Relaxed point defects in Ir2Si3Te3 (R-3)

Each is one defect in a periodic cell, named by the atoms that it adds and removes. Nearby atoms may have rearranged, and its site needn't be the most stable one. Unless it was free, the lattice is the bulk crystal's, which may come from another functional.

Te in place of one Si atom (Ir16Si23Te25, charge -2), loosely relaxed in r2SCAN+rVV10:
64
Lattice="-6.2213 -10.7756 0 -12.4426 0 0 0 -7.1838 -10.2626" pbc="T T T"
Te -11.091 -12.673 -10.255
Te -7.037 -8.77 -10.243
Te -15.585 -17.199 -9.205
Te -8.611 -15.349 -9.203
Te -13.282 -10.373 -9.181
Ir -9.332 -9.086 -8.857
Ir -3.157 -9.027 -8.939
Ir -12.468 -14.394 -8.771
Ir -6.126 -14.308 -8.824
Te -1.126 -7.27 -8.812
Si -4.166 -13.073 -8.544
Si -9.232 -11.415 -8.546
Si -5.157 -7.844 -8.531
Si -11.409 -9.027 -7.818
Si -17.53 -16.125 -7.735
Si -13.463 -12.611 -7.609
Si -7.265 -5.387 -7.61
Si -10.459 -14.379 -7.545
Si -3.184 -10.145 -6.877
Si -8.248 -8.496 -6.85
Si -7.199 -13.712 -6.816
Ir -12.268 -7.201 -6.57
Ir -6.303 -7.226 -6.552
Ir -9.276 -12.63 -6.524
Ir -15.538 -12.489 -6.54
Te -11.588 -11.362 -6.192
Te -4.058 -5.806 -6.191
Te -9.26 -4.346 -6.19
Te -13.754 -8.871 -5.189
Te -13.3 -5.196 -5.166
Te -5.385 -12.784 -5.132
Te -8.379 -10.498 -5.135
Te -4.888 -9.039 -5.144
Te -10.225 -7.468 -5.087
Te -9.354 -13.599 -4.053
Te -14.666 -12.075 -4.061
Te -7.085 -6.662 -4.056
Ir -12.383 -10.74 -3.736
Ir -3.127 -5.456 -3.696
Ir -9.381 -5.323 -3.718
Ir -6.225 -10.772 -3.631
Si -10.415 -9.489 -3.427
Si -15.461 -7.791 -3.438
Si -11.481 -4.284 -3.44
Si -11.416 -12.603 -2.703
Si -5.217 -5.383 -2.67
Si -8.291 -3.545 -2.655
Si -16.619 -10.803 -2.466
Si -7.248 -8.986 -2.456
Si -1.045 -1.774 -2.459
Si -13.429 -10.103 -1.727
Si -9.395 -6.557 -1.718
Si -14.465 -4.896 -1.72
Ir -6.225 -3.584 -1.504
Ir -15.503 -9.033 -1.431
Ir -9.346 -8.887 -1.433
Ir -12.51 -3.636 -1.415
Te -5.374 -7.734 -1.058
Te -10.243 -2.274 -1.066
Te -3.139 -0.792 -1.131
Te -11.618 -9.199 -0.035
Te -14.611 -6.912 -0.019
Te -7.54 -5.324 -0.01
Te -4.069 -3.89 -0.013

Te in place of one Si atom (Ir16Si23Te25, charge -1, atomic moments summing to 0.6 μB), loosely relaxed in r2SCAN+rVV10:
64
Lattice="-6.2213 -10.7756 0 -12.4426 0 0 0 -7.1838 -10.2626" pbc="T T T"
Te -7.041 -8.765 -10.256
Te -15.58 -17.201 -9.207
Te -8.569 -15.404 -9.212
Te -13.28 -10.339 -9.191
Ir -9.325 -9.084 -8.855
Ir -3.182 -9.024 -8.937
Ir -12.46 -14.384 -8.78
Ir -6.124 -14.32 -8.83
Te -1.251 -7.234 -8.731
Si -9.227 -11.414 -8.552
Si -4.164 -13.077 -8.547
Si -5.187 -7.855 -8.535
Si -11.362 -9.059 -7.751
Si -17.512 -16.126 -7.737
Si -13.458 -12.603 -7.606
Si -7.263 -5.386 -7.617
Si -10.476 -14.388 -7.513
Si -3.196 -10.15 -6.877
Si -8.241 -8.498 -6.85
Si -7.196 -13.709 -6.823
Ir -12.279 -7.201 -6.583
Ir -6.304 -7.224 -6.552
Ir -9.275 -12.629 -6.531
Ir -15.533 -12.489 -6.544
Te -11.582 -11.351 -6.196
Te -4.067 -5.804 -6.181
Te -9.256 -4.346 -6.192
Te -13.756 -8.874 -5.188
Te -13.292 -5.201 -5.158
Te -5.379 -12.783 -5.14
Te -8.38 -10.501 -5.14
Te -4.889 -9.039 -5.147
Te -10.227 -7.467 -5.088
Te -9.353 -13.602 -4.057
Te -14.663 -12.076 -4.064
Te -7.083 -6.658 -4.056
Ir -12.384 -10.74 -3.742
Ir -3.12 -5.457 -3.698
Ir -9.38 -5.323 -3.72
Ir -6.222 -10.774 -3.642
Si -10.416 -9.489 -3.427
Si -15.46 -7.791 -3.437
Si -11.476 -4.276 -3.441
Si -11.417 -12.604 -2.705
Si -5.213 -5.385 -2.672
Si -8.289 -3.544 -2.66
Si -16.616 -10.799 -2.472
Si -7.241 -8.989 -2.46
Si -1.045 -1.774 -2.469
Si -13.426 -10.103 -1.73
Si -9.409 -6.563 -1.726
Si -14.462 -4.894 -1.72
Ir -6.226 -3.587 -1.506
Ir -15.499 -9.032 -1.429
Ir -9.339 -8.892 -1.432
Ir -12.506 -3.629 -1.418
Te -9.365 -11.574 -1.142
Te -5.367 -7.734 -1.063
Te -10.24 -2.268 -1.068
Te -11.612 -9.2 -0.027
Te -14.609 -6.911 -0.022
Te -11.101 -5.476 0
Te -7.529 -5.317 -0.007
Te -4.073 -3.894 -0.012

Te in place of one Si atom (Ir32Si47Te49, charge +2), relaxed in r2SCAN+rVV10:
128
Lattice="0 14.3675 5.1313 12.4426 -7.1838 5.1313 12.4426 7.1838 -5.1313" pbc="T T T"
Ir 15.539 5.314 -3.714
Ir 9.274 5.423 -3.716
Ir 12.513 10.797 -3.716
Si 10.381 7.211 -2.65
Si 13.49 8.955 -2.656
Si 13.469 5.407 -2.634
Si 9.268 4.214 -1.676
Si 16.616 5.909 -1.711
Si 11.456 11.438 -1.715
Ir 12.439 7.189 -1.473
Te 13.319 3.05 -1.058
Te 8.431 8.493 -1.075
Te 15.586 10.001 -1.076
Te 7.064 1.575 -0.003
Te 19.511 1.574 -0.019
Te 4.053 3.867 -0.006
Te 16.492 3.868 -0.009
Te 7.541 5.33 -0.011
Te 19.969 5.305 -0.038
Te 11.125 5.45 0.018
Te 14.601 6.91 0.01
Te 11.595 9.201 0.013
Te 13.287 12.357 -0.016
Te 13.8 16.113 0.012
Te 10.232 14.468 0.145
Te 3.072 0.78 1.078
Te 15.516 0.775 1.077
Te 10.236 2.274 1.086
Te 22.677 2.272 1.071
Te 5.361 7.724 1.068
Te 17.763 7.705 1.053
Te 9.267 11.533 1.074
Te 16.458 13.05 1.072
Te 11.607 18.53 1.113
Ir 21.695 8.865 1.347
Ir 15.538 -1.871 1.413
Ir 9.278 -1.751 1.413
Ir 12.515 3.612 1.418
Ir 9.313 8.897 1.41
Ir 3.062 9.031 1.408
Ir 15.487 9.031 1.41
Ir 6.281 14.383 1.42
Ir 18.741 14.386 1.413
Ir 6.22 3.59 1.479
Ir 18.659 3.582 1.472
Ir 12.446 14.375 1.487
Si 21.797 6.506 1.643
Si 7.203 -0.675 1.71
Si 19.642 -0.648 1.704
Si 2.043 4.868 1.712
Si 14.484 4.868 1.711
Si 9.412 6.569 1.706
Si 13.418 10.111 1.708
Si 15.664 17.352 1.725
Si 8.217 15.614 1.802
Si 19.589 8.959 2.421
Si 13.455 -1.793 2.477
Si 10.402 0.008 2.467
Si 13.494 1.768 2.477
Si 7.228 8.97 2.477
Si 4.185 10.788 2.46
Si 16.59 10.799 2.474
Si 7.255 12.534 2.474
Si 19.712 12.541 2.464
Si 20.715 3.553 2.642
Si 5.165 1.824 2.658
Si 17.611 1.818 2.655
Si 8.272 3.583 2.652
Si 5.21 5.383 2.658
Si 17.644 5.365 2.654
Si 11.408 12.602 2.688
Si 14.517 14.343 2.662
Si 11.451 16.167 2.693
Si 9.255 -2.991 3.411
Si 16.619 -1.278 3.421
Si 11.459 4.266 3.414
Si 3.033 7.794 3.413
Si 15.447 7.788 3.407
Si 10.401 9.495 3.416
Si 5.234 15.027 3.431
Si 17.686 15.039 3.413
Te 22.779 9.474 3.53
Ir 6.146 -0.023 3.716
Ir 12.444 0.001 3.658
Ir 18.592 -0.023 3.713
Ir 9.386 5.341 3.714
Ir 21.813 5.333 3.699
Ir 3.126 5.465 3.719
Ir 15.564 5.458 3.716
Ir 6.224 10.771 3.655
Ir 12.372 10.755 3.718
Ir 18.664 10.77 3.652
Ir 15.616 16.113 3.722
Ir 9.353 16.24 3.739
Te 8.421 1.307 4.037
Te 19.507 6.64 4.047
Te 13.307 -4.137 4.063
Te 15.592 2.812 4.052
Te 7.08 6.639 4.057
Te 2.246 12.111 4.058
Te 14.652 12.091 4.06
Te 9.372 13.587 4.065
Te 21.819 13.587 4.057
Te 11.119 -1.75 5.132
Te 14.612 -0.276 5.141
Te 11.595 2.014 5.141
Te 13.285 5.179 5.109
Te 10.278 7.462 5.12
Te 13.769 8.929 5.113
Te 4.905 9.036 5.146
Te 17.32 9.026 5.136
Te 8.393 10.497 5.137
Te 5.381 12.782 5.149
Te 17.809 12.798 5.138
Te 20.667 10.543 5.291
Te 9.284 4.371 6.181
Te 16.451 5.861 6.199
Te 11.585 11.322 6.204
Ir 12.451 7.197 6.602
Si 13.464 2.967 6.825
Si 8.269 8.458 6.84
Si 15.641 10.168 6.85
Si 11.443 5.475 7.815
Si 14.507 7.179 7.776
Si 11.44 8.991 7.784
Ir 9.354 9.047 8.847
Ir 12.454 3.63 8.871
Ir 15.611 8.93 8.851

One interstitial Si atom (Ir32Si49Te48, charge +2), loosely relaxed in r2SCAN+rVV10:
129
Lattice="0 14.3675 5.1313 12.4426 -7.1838 5.1313 12.4426 7.1838 -5.1313" pbc="T T T"
Ir 15.535 5.312 -3.718
Ir 9.276 5.44 -3.715
Ir 12.514 10.796 -3.716
Si 13.451 5.393 -2.659
Si 13.493 8.95 -2.657
Si 10.383 7.204 -2.647
Si 9.248 4.205 -1.701
Si 16.62 5.906 -1.716
Si 11.469 11.427 -1.705
Ir 12.442 7.181 -1.477
Te 13.299 3.046 -1.076
Te 8.426 8.493 -1.074
Te 15.588 9.998 -1.075
Te 7.065 1.578 -0.011
Te 19.504 1.572 -0.015
Te 4.052 3.866 -0.005
Te 16.489 3.866 -0.013
Te 7.54 5.326 -0.012
Te 19.979 5.324 -0.013
Te 11.117 5.442 0.008
Te 14.607 6.907 0.009
Te 11.592 9.19 0.01
Te 13.287 12.351 -0.013
Te 10.277 14.637 -0.019
Te 13.766 16.102 -0.012
Te 3.074 0.777 1.077
Te 15.516 0.77 1.072
Te 10.23 2.272 1.07
Te 22.679 2.271 1.071
Te 5.358 7.722 1.073
Te 17.805 7.766 1.063
Si 19.212 10.335 1.144
Te 9.3 11.546 1.077
Te 16.46 13.05 1.072
Te 11.582 18.498 1.083
Ir 15.541 -1.88 1.409
Ir 9.279 -1.746 1.411
Ir 12.512 3.608 1.411
Ir 9.312 8.903 1.408
Ir 21.67 8.925 1.425
Ir 3.051 9.027 1.412
Ir 15.479 9.029 1.417
Ir 6.29 14.383 1.424
Ir 18.743 14.409 1.415
Ir 6.218 3.589 1.474
Ir 18.659 3.584 1.475
Ir 12.439 14.365 1.472
Si 7.201 -0.668 1.705
Si 19.646 -0.672 1.716
Si 2.046 4.864 1.717
Si 14.479 4.864 1.708
Si 21.839 6.544 1.689
Si 9.411 6.571 1.7
Si 13.406 10.108 1.702
Si 8.262 15.631 1.725
Si 15.637 17.349 1.71
Si 13.455 -1.795 2.48
Si 10.405 0.014 2.456
Si 13.487 1.764 2.475
Si 7.225 8.98 2.469
Si 4.167 10.788 2.473
Si 16.502 10.825 2.512
Si 7.276 12.541 2.492
Si 19.768 12.659 2.542
Si 20.733 3.545 2.64
Si 14.496 14.353 2.645
Si 5.173 1.823 2.659
Si 17.606 1.813 2.656
Si 8.267 3.577 2.654
Si 17.62 5.33 2.655
Si 5.211 5.376 2.664
Si 11.393 12.599 2.655
Si 11.434 16.155 2.66
Si 19.785 8.709 2.799
Si 9.245 -2.976 3.417
Si 16.617 -1.283 3.422
Si 11.458 4.272 3.402
Si 3.019 7.789 3.415
Si 15.439 7.785 3.41
Si 10.395 9.502 3.41
Si 22.832 9.509 3.431
Si 5.236 15.028 3.438
Si 17.678 15.057 3.409
Ir 18.685 10.743 3.58
Ir 6.15 -0.028 3.72
Ir 12.438 0 3.662
Ir 18.586 -0.028 3.713
Ir 9.387 5.342 3.711
Ir 21.832 5.323 3.714
Ir 3.126 5.459 3.723
Ir 15.561 5.456 3.718
Ir 6.22 10.774 3.656
Ir 12.366 10.753 3.715
Ir 15.603 16.111 3.716
Ir 9.346 16.236 3.715
Te 8.44 1.294 4.025
Te 13.306 -4.136 4.063
Te 15.582 2.807 4.056
Te 19.511 6.488 4.148
Te 7.081 6.646 4.053
Te 2.214 12.089 4.061
Te 14.629 12.106 4.07
Te 9.371 13.59 4.057
Te 21.843 13.613 4.084
Te 11.119 -1.741 5.145
Te 14.608 -0.282 5.143
Te 13.277 5.165 5.118
Te 10.276 7.469 5.12
Te 13.763 8.921 5.119
Te 4.893 9.039 5.139
Te 17.338 9.024 5.128
Te 8.39 10.505 5.133
Te 20.841 10.496 5.144
Te 5.376 12.785 5.147
Te 17.825 12.763 5.127
Te 11.568 2.003 5.161
Te 9.333 4.406 6.188
Te 16.439 5.866 6.213
Te 11.583 11.324 6.201
Ir 12.442 7.186 6.615
Si 13.421 2.916 6.85
Si 8.269 8.485 6.836
Si 15.636 10.162 6.849
Si 11.45 5.451 7.84
Si 14.498 7.163 7.795
Si 11.436 8.994 7.785
Ir 15.608 8.928 8.85
Ir 9.347 9.06 8.847
Ir 12.368 3.574 8.854

Si in place of one Te atom (Ir32Si49Te47, charge -2), relaxed in r2SCAN+rVV10:
128
Lattice="0 14.3675 5.1313 12.4426 -7.1838 5.1313 12.4426 7.1838 -5.1313" pbc="T T T"
Ir 15.531 5.307 -3.713
Ir 9.273 5.439 -3.718
Ir 12.511 10.804 -3.715
Si 13.439 5.376 -2.657
Si 10.386 7.204 -2.663
Si 13.483 8.956 -2.657
Si 9.229 4.182 -1.733
Si 16.617 5.904 -1.707
Si 11.467 11.496 -1.706
Ir 12.441 7.184 -1.479
Te 13.275 3.028 -1.092
Te 8.433 8.501 -1.071
Te 15.589 10 -1.075
Te 7.065 1.58 -0.028
Te 19.505 1.583 -0.007
Te 4.052 3.864 -0.005
Te 16.494 3.864 -0.006
Te 7.547 5.326 -0.011
Te 19.994 5.338 0.006
Te 11.118 5.441 0.01
Te 14.609 6.917 0.012
Te 11.597 9.204 0.015
Te 13.276 12.362 -0.017
Si 10.294 14.592 0.028
Te 13.73 16.085 -0.024
Te 3.069 0.775 1.076
Te 15.516 0.776 1.076
Te 10.23 2.277 1.068
Te 22.672 2.283 1.08
Te 5.362 7.731 1.076
Te 17.817 7.737 1.085
Te 9.306 11.582 1.077
Te 16.455 13.052 1.075
Te 11.572 18.505 1.051
Ir 15.538 -1.876 1.42
Ir 9.273 -1.742 1.424
Ir 12.517 3.614 1.414
Ir 9.318 8.902 1.418
Ir 21.779 8.908 1.434
Ir 3.056 9.031 1.415
Ir 15.505 9.037 1.418
Ir 6.3 14.378 1.415
Ir 12.381 14.36 1.427
Ir 18.737 14.388 1.42
Ir 6.22 3.59 1.484
Ir 18.664 3.595 1.49
Si 8.455 15.48 1.578
Si 7.2 -0.657 1.712
Si 19.647 -0.669 1.713
Si 2.038 4.872 1.717
Si 14.492 4.868 1.708
Si 9.424 6.569 1.714
Si 13.428 10.125 1.705
Si 15.613 17.337 1.709
Si 21.934 6.615 1.8
Si 13.449 -1.795 2.475
Si 10.378 0.032 2.48
Si 13.491 1.771 2.471
Si 7.234 8.993 2.47
Si 19.704 8.99 2.499
Si 4.159 10.804 2.478
Si 16.617 10.801 2.481
Si 7.274 12.55 2.475
Si 19.722 12.543 2.479
Si 11.365 12.609 2.618
Si 14.461 14.361 2.636
Si 11.364 16.123 2.567
Si 5.176 1.82 2.661
Si 17.622 1.827 2.665
Si 8.285 3.561 2.66
Si 20.719 3.617 2.694
Si 5.216 5.386 2.662
Si 17.681 5.402 2.675
Si 9.236 -2.972 3.433
Si 16.621 -1.277 3.423
Si 11.46 4.255 3.42
Si 3.018 7.802 3.426
Si 15.479 7.806 3.426
Si 10.402 9.51 3.413
Si 5.251 15.04 3.406
Si 17.672 15.035 3.422
Ir 12.444 0.003 3.649
Si 22.869 9.299 3.558
Ir 6.145 -0.023 3.72
Ir 18.591 -0.024 3.72
Ir 9.388 5.336 3.724
Ir 3.128 5.468 3.716
Ir 15.576 5.472 3.716
Ir 6.22 10.778 3.654
Ir 12.367 10.769 3.71
Ir 18.669 10.782 3.659
Ir 15.597 16.11 3.718
Ir 9.344 16.233 3.706
Ir 21.866 5.391 3.768
Te 13.302 -4.139 4.061
Te 8.432 1.318 4.074
Te 15.594 2.82 4.057
Te 7.085 6.64 4.064
Te 19.579 6.667 4.078
Te 2.206 12.084 4.057
Te 14.654 12.098 4.056
Te 9.37 13.595 4.063
Te 21.811 13.587 4.059
Te 14.609 -0.272 5.14
Te 13.288 5.175 5.113
Te 10.275 7.461 5.123
Te 13.762 8.928 5.116
Te 4.889 9.039 5.147
Te 8.385 10.505 5.146
Te 20.855 10.458 5.148
Te 11.118 -1.728 5.155
Te 11.601 2.016 5.151
Te 17.356 9.038 5.156
Te 5.374 12.789 5.151
Te 17.824 12.79 5.15
Te 9.307 4.361 6.225
Te 16.457 5.871 6.207
Te 11.578 11.327 6.201
Ir 12.441 7.182 6.614
Si 13.42 2.921 6.847
Si 8.262 8.462 6.848
Si 15.638 10.156 6.837
Si 11.39 5.393 7.787
Si 14.503 7.155 7.787
Si 11.432 8.973 7.793
Ir 12.372 3.557 8.842
Ir 15.61 8.928 8.846
Ir 9.346 9.059 8.85
